Relaxed crystal structures

V3TeBr4Cl3 (P1), relaxed in r2SCAN+U+rVV10:
{"group": "P1", "cell": {"a": 6.222, "b": 7.225, "c": 7.225, "alpha": 61.25, "beta": 89.28, "gamma": 89.56}, "sites": [["V", "1a", 0, 0, 0], ["V", "1a", 0.0001, 0.5162, 0.4843], ["V", "1a", 0.9953, 0.5258, 0.0121], ["Te", "1a", 0.705, 0.6922, 0.16], ["Br", "1a", 0.2408, 0.3517, 0.8285], ["Br", "1a", 0.7691, 0.1872, 0.1581], ["Br", "1a", 0.7744, 0.6739, 0.6672], ["Br", "1a", 0.778, 0.1873, 0.6572], ["Cl", "1a", 0.2053, 0.8325, 0.3245], ["Cl", "1a", 0.2195, 0.3694, 0.3167], ["Cl", "1a", 0.22, 0.8423, 0.8446]]}

VBrCl (Pbcm), relaxed in r2SCAN+U+rVV10:
{"group": "Pbcm", "cell": {"a": 7.431, "b": 6.172, "c": 6.16}, "sites": [["V", "4c", 0.1189, 0.25, 0], ["Br", "4d", 0.3518, 0.4196, 0.25], ["Cl", "4d", 0.121, 0.9189, 0.25]]}

TiVBr2Cl2 (P2/c), relaxed in r2SCAN+U+rVV10:
{"group": "P2/c", "cell": {"a": 6.257, "b": 7.452, "c": 6.234, "beta": 89.9}, "sites": [["V", "2e", 0, 0.1224, 0.25], ["Ti", "2f", 0.5, 0.1219, 0.25], ["Br", "4g", 0.2469, 0.3545, 0.421], ["Cl", "4g", 0.2394, 0.1208, 0.9168]]}

NbVBr2Cl2 (P2/c), relaxed in r2SCAN+U+rVV10:
{"group": "P2/c", "cell": {"a": 6.277, "b": 7.499, "c": 5.981, "beta": 91.78}, "sites": [["V", "2e", 0, 0.1184, 0.25], ["Nb", "2f", 0.5, 0.0983, 0.25], ["Br", "4g", 0.2564, 0.3491, 0.4183], ["Cl", "4g", 0.2319, 0.1323, 0.9126]]}

TiVBr2Cl2 (P2/c), relaxed in r2SCAN+rVV10:
{"group": "P2/c", "cell": {"a": 6.104, "b": 7.442, "c": 6.167, "beta": 90.06}, "sites": [["V", "2e", 0, 0.1189, 0.25], ["Ti", "2f", 0.5, 0.1165, 0.25], ["Br", "4g", 0.2498, 0.3517, 0.422], ["Cl", "4g", 0.2403, 0.124, 0.9162]]}

NbVBr2Cl2 (P-1), relaxed in r2SCAN+U+rVV10:
{"group": "P-1", "cell": {"a": 7.369, "b": 6.252, "c": 6.18, "alpha": 89.47, "beta": 92.56, "gamma": 93.57}, "sites": [["Nb", "2i", 0.0915, 0.2041, -0.0069], ["V", "2i", 0.6272, 0.2587, 0.0072], ["Cl", "2i", 0.8592, 0.0978, 0.2607], ["Cl", "2i", 0.1353, 0.5669, 0.2235], ["Br", "2i", 0.3733, 0.0748, 0.2471], ["Br", "2i", 0.6384, 0.5965, 0.2503]]}
